Relaxed structures: P42/mnm Ti2N(110) on P63/mmc Ru(10-10)

4 cells of Ti2N(110) on 7 of Ru(10-10), with [1-1-2] along [1-21-6]; the film is strained by −0.1% and −4.3% in the plane and +1.4% along its normal. The learned potential PET-MAD placed the film on the substrate, for up to three pairs of terminations. DFT then relaxed up to 6 Å on each side of the interface, with the rest of the substrate held and the rest of the film rigid, and the same atoms of each slab alone.

The strained slab of P42/mnm Ti2N(110) alone (32 N and 64 Ti atoms), relaxed in r2SCAN+rVV10:
96
Lattice="2.6992 8.5338 0 -8.0975 4.2669 0 0 0 25.92" pbc="T T F"
Ti -1.801 1.649 6.682
Ti -7.2 6.983 6.682
Ti -4.5 8.049 6.682
Ti -1.801 9.116 6.682
Ti -5.851 3.784 7.185
Ti -3.151 4.85 7.185
Ti -0.452 5.917 7.185
Ti -5.851 11.251 7.185
N -4.501 4.316 8.526
N -1.802 5.383 8.526
N 0.898 6.45 8.526
N -4.501 11.784 8.526
Ti 0.09 0.872 8.605
Ti -3.694 2.427 8.604
Ti -0.994 3.494 8.604
Ti -5.308 6.206 8.605
Ti -2.609 7.273 8.605
Ti 0.09 8.339 8.605
Ti -6.393 8.828 8.604
Ti -3.694 9.894 8.604
N -1.802 1.65 8.688
N -7.2 6.983 8.688
N -4.501 8.05 8.688
N -1.802 9.117 8.688
Ti -5.85 3.783 10.023
Ti -3.151 4.85 10.023
Ti -0.452 5.916 10.023
Ti -5.85 11.25 10.023
Ti -1.802 1.65 10.708
Ti -7.2 6.984 10.708
Ti -4.501 8.05 10.708
Ti -1.802 9.117 10.708
N -0.452 2.184 12.124
Ti -3.96 3.008 12.125
N -5.85 3.783 12.126
Ti -1.261 4.074 12.125
Ti -7.741 4.559 12.125
N -3.151 4.85 12.126
Ti 1.438 5.141 12.125
Ti -5.042 5.625 12.125
N -0.452 5.917 12.126
Ti -2.343 6.692 12.125
N -5.85 7.517 12.124
Ti 0.357 7.759 12.125
N -3.151 8.584 12.124
N -0.452 9.651 12.124
Ti -3.96 10.475 12.125
N -5.85 11.25 12.126
Ti -1.801 1.648 13.572
Ti -7.199 6.982 13.572
Ti -4.5 8.049 13.572
Ti -1.801 9.115 13.572
Ti -5.85 3.783 14.216
Ti -3.15 4.849 14.216
Ti -0.451 5.916 14.216
Ti -5.85 11.25 14.216
Ti 0.092 0.871 15.629
Ti -3.696 2.422 15.625
Ti -0.997 3.488 15.625
N -4.5 4.313 15.638
N -1.801 5.379 15.638
Ti -5.306 6.204 15.629
N 0.898 6.446 15.638
Ti -2.607 7.271 15.629
Ti 0.092 8.338 15.629
Ti -6.396 8.822 15.625
Ti -3.696 9.889 15.625
N -4.5 11.78 15.638
N -1.802 1.647 15.651
N -7.2 6.981 15.651
N -4.501 8.047 15.651
N -1.802 9.114 15.651
Ti -5.849 3.777 17.088
Ti -3.15 4.843 17.088
Ti -0.451 5.91 17.088
Ti -5.849 11.244 17.088
Ti -1.802 1.648 17.742
Ti -7.2 6.981 17.742
Ti -4.501 8.048 17.742
Ti -1.802 9.115 17.742
Ti -3.955 2.998 19.046
Ti -1.256 4.065 19.046
Ti -7.748 4.56 19.046
Ti 1.443 5.132 19.046
Ti -5.048 5.627 19.046
Ti -2.349 6.693 19.046
Ti 0.35 7.76 19.046
Ti -3.955 10.465 19.046
N -0.454 2.176 19.062
N -5.853 7.51 19.062
N -3.153 8.577 19.062
N -0.454 9.644 19.062
N -5.852 3.779 19.27
N -3.153 4.846 19.27
N -0.454 5.913 19.27
N -5.852 11.246 19.27

The interface (32 N, 70 Ru and 64 Ti atoms), relaxed in r2SCAN+rVV10:
166
Lattice="2.6992 8.5338 0 -8.0975 4.2669 0 0 0 38.4" pbc="T T F"
Ru -5.397 3.196 6.846
Ru -2.698 3.196 6.846
Ru 0.001 3.196 6.846
Ru -5.397 7.463 6.846
Ru -2.698 7.463 6.846
Ru 0.001 7.463 6.846
Ru -5.397 11.73 6.846
Ru -1.348 1.063 7.508
Ru -6.746 5.33 7.508
Ru -4.047 5.33 7.508
Ru -1.348 5.33 7.508
Ru 1.352 5.33 7.508
Ru -4.047 9.597 7.508
Ru -1.348 9.597 7.508
Ru -4.05 3.199 9.032
Ru -1.35 3.199 9.032
Ru -6.749 7.466 9.032
Ru -4.05 7.466 9.032
Ru -1.35 7.466 9.032
Ru 1.349 7.466 9.032
Ru -4.05 11.732 9.032
Ru 0 1.065 9.801
Ru -5.399 5.332 9.801
Ru -2.699 5.332 9.801
Ru 0 5.332 9.801
Ru -5.399 9.598 9.801
Ru -2.699 9.598 9.801
Ru 0 9.598 9.801
Ru -5.399 3.2 11.386
Ru -2.7 3.2 11.386
Ru -0.001 3.2 11.386
Ru -5.399 7.466 11.386
Ru -2.7 7.466 11.386
Ru -0.001 7.466 11.386
Ru -5.399 11.733 11.386
Ru -1.344 1.06 12.143
Ru -6.74 5.319 12.149
Ru 1.341 5.342 12.146
Ru -4.055 9.602 12.145
Ru -1.349 9.599 12.147
Ru -4.044 5.33 12.179
Ru -1.355 5.347 12.171
Ru -1.365 3.217 13.691
Ru -4.036 7.444 13.73
Ru -6.748 7.458 13.677
Ru 1.352 7.455 13.72
Ru -4.044 11.741 13.737
Ru -4.048 3.222 13.752
Ru -1.355 7.45 13.757
Ru 0.002 1.068 14.441
Ru -5.421 9.602 14.417
Ru -2.724 9.59 14.428
Ru 0.04 9.605 14.402
Ru -5.394 5.308 14.511
Ru -0.005 5.345 14.48
Ru -2.693 5.362 14.558
Ru -0.019 3.23 15.908
Ru -5.399 7.437 15.91
Ru -2.666 3.267 16.006
Ru -5.405 11.758 16.049
Ru -5.369 3.248 16.07
Ru 0.01 7.378 16.065
Ru -2.742 7.383 16.191
Ru -1.293 9.526 16.515
Ru -4.108 9.719 16.62
Ru -1.358 0.968 16.769
Ru 1.366 5.29 16.904
Ru -6.778 5.371 16.871
Ru -4.112 5.33 17.077
Ru -1.303 5.29 17.183
Ti -5.241 7.98 18.241
Ti -2.791 2.153 18.311
Ti 0.024 2.934 18.27
Ti -2.627 9.232 18.395
Ti -0.364 7.749 18.834
Ti -0.441 0.355 19.228
Ti -5.869 5.565 19.349
Ti -3.099 6.621 19.256
N -1.221 5.989 19.407
Ti 0.654 5.258 19.541
Ti -4.815 10.549 19.482
N -3.974 4.835 19.559
N 1.421 7.115 19.628
N -1.273 2.254 19.703
N -6.694 3.78 19.678
N -6.639 7.541 19.678
N -3.93 8.544 19.713
N -1.205 9.656 19.713
Ti -2.08 4.198 19.846
Ti -4.828 3.075 19.902
Ti -2.566 1.565 21.09
Ti 0.129 2.693 21.066
Ti -5.274 8.01 21.069
Ti -2.532 9.016 21.104
Ti -6.735 4.022 21.739
Ti -4.047 5.117 21.723
Ti -1.342 6.168 21.674
Ti 1.347 7.219 21.7
Ti -4.532 2.57 23.066
Ti -1.839 3.643 23.078
Ti 0.858 4.71 23.089
N -2.648 5.56 23.131
N 0.041 6.613 23.125
Ti -4.529 10.04 23.09
N -5.366 11.934 23.132
Ti -0.765 1.033 23.25
N -2.65 1.812 23.168
N 0.04 2.882 23.155
N -5.359 4.488 23.156
Ti -6.167 6.378 23.244
N -5.362 8.225 23.155
N -2.651 9.28 23.168
Ti -3.471 7.438 23.257
Ti -0.765 8.5 23.276
Ti -6.704 3.941 24.597
Ti -4.005 5.008 24.597
Ti -1.306 6.074 24.597
Ti 1.394 7.141 24.597
Ti -2.655 1.808 25.242
Ti 0.044 2.875 25.242
Ti -5.354 8.209 25.242
Ti -2.655 9.275 25.242
Ti -0.498 0.443 26.667
N -1.305 2.338 26.668
Ti -4.814 3.167 26.667
N -6.705 3.94 26.674
Ti -2.115 4.234 26.667
N -4.005 5.006 26.674
Ti 0.585 5.301 26.667
Ti -5.896 5.777 26.667
N -1.306 6.073 26.674
Ti -3.197 6.843 26.667
N 1.393 7.14 26.674
N -6.704 7.671 26.668
Ti -0.498 7.91 26.667
N -4.005 8.738 26.668
N -1.305 9.805 26.668
Ti -4.814 10.634 26.667
Ti -2.655 1.804 28.101
Ti 0.044 2.87 28.101
Ti -5.355 8.204 28.101
Ti -2.655 9.271 28.101
Ti -6.704 3.938 28.764
Ti -4.005 5.004 28.764
Ti -1.306 6.071 28.764
Ti 1.394 7.138 28.764
Ti -0.775 1.052 30.157
Ti -4.535 2.553 30.152
Ti -1.836 3.619 30.152
N -5.355 4.47 30.208
Ti 0.863 4.686 30.152
N -2.656 5.537 30.208
Ti -6.173 6.385 30.157
N 0.044 6.603 30.208
Ti -3.474 7.452 30.157
Ti -0.775 8.519 30.157
Ti -4.535 10.02 30.152
N -5.355 11.937 30.208
N -2.654 1.801 30.252
N 0.045 2.867 30.252
N -5.353 8.201 30.252
N -2.654 9.268 30.252
Ti -6.702 3.93 31.559
Ti -4.003 4.997 31.559
Ti -1.304 6.064 31.559
Ti 1.396 7.13 31.559

The strained slab of P42/mnm Ti2N(110) alone (32 N and 64 Ti atoms), relaxed in r2SCAN+rVV10:
96
Lattice="2.6992 8.5338 0 -8.0975 4.2669 0 0 0 26.88" pbc="T T F"
Ti -2.675 1.867 6.848
Ti 0.023 2.935 6.848
Ti -5.375 8.268 6.848
Ti -2.676 9.335 6.848
Ti -4.852 3.262 8.149
N -6.725 4.003 8.084
Ti -2.153 4.329 8.149
N -4.026 5.069 8.084
Ti 0.546 5.395 8.149
N -1.327 6.136 8.084
N 1.373 7.203 8.084
Ti -4.852 10.729 8.149
Ti -0.5 0.476 8.154
N -1.327 2.402 8.179
Ti -5.898 5.809 8.154
Ti -3.199 6.876 8.154
N -6.725 7.736 8.179
Ti -0.5 7.943 8.155
N -4.026 8.803 8.179
N -1.327 9.87 8.179
Ti -2.677 1.87 9.598
Ti 0.023 2.937 9.598
Ti -5.376 8.271 9.598
Ti -2.676 9.337 9.598
Ti -6.723 4 10.251
Ti -4.024 5.066 10.251
Ti -1.325 6.133 10.251
Ti 1.374 7.199 10.251
Ti -0.788 1.094 11.683
N -2.675 1.868 11.68
Ti -4.562 2.641 11.686
N 0.024 2.934 11.68
Ti -1.863 3.708 11.686
N -5.375 4.534 11.682
Ti 0.836 4.775 11.686
N -2.675 5.601 11.682
Ti -6.187 6.428 11.683
N 0.024 6.668 11.682
Ti -3.488 7.495 11.683
N -5.375 8.268 11.68
Ti -0.788 8.561 11.683
N -2.675 9.335 11.68
Ti -4.562 10.108 11.685
N -5.375 12.002 11.682
Ti -6.724 4.001 13.121
Ti -4.025 5.068 13.121
Ti -1.326 6.135 13.121
Ti 1.373 7.201 13.121
Ti -2.676 1.869 13.765
Ti 0.024 2.935 13.765
Ti -5.375 8.269 13.765
Ti -2.675 9.336 13.765
Ti -0.518 0.503 15.191
N -1.326 2.398 15.192
Ti -4.834 3.228 15.191
N -6.725 4 15.198
Ti -2.135 4.294 15.191
N -4.026 5.067 15.198
Ti 0.564 5.361 15.191
Ti -5.917 5.837 15.191
N -1.326 6.133 15.198
Ti -3.218 6.904 15.191
N 1.373 7.2 15.198
N -6.724 7.732 15.192
Ti -0.518 7.97 15.191
N -4.025 8.798 15.192
N -1.326 9.865 15.192
Ti -4.834 10.695 15.191
Ti -2.676 1.864 16.625
Ti 0.023 2.931 16.625
Ti -5.375 8.264 16.625
Ti -2.676 9.331 16.625
Ti -6.724 3.998 17.287
Ti -4.025 5.065 17.287
Ti -1.326 6.131 17.287
Ti 1.373 7.198 17.287
Ti -0.795 1.112 18.681
Ti -4.556 2.613 18.676
Ti -1.856 3.68 18.676
N -5.375 4.53 18.732
Ti 0.843 4.746 18.676
N -2.676 5.597 18.732
Ti -6.193 6.446 18.681
N 0.023 6.664 18.732
Ti -3.494 7.512 18.681
Ti -0.795 8.579 18.681
Ti -4.556 10.08 18.676
N -5.375 11.997 18.732
N -2.675 1.861 18.776
N 0.025 2.928 18.776
N -5.374 8.261 18.776
N -2.675 9.328 18.776
Ti -6.722 3.991 20.083
Ti -4.023 5.057 20.083
Ti -1.324 6.124 20.083
Ti 1.375 7.191 20.083
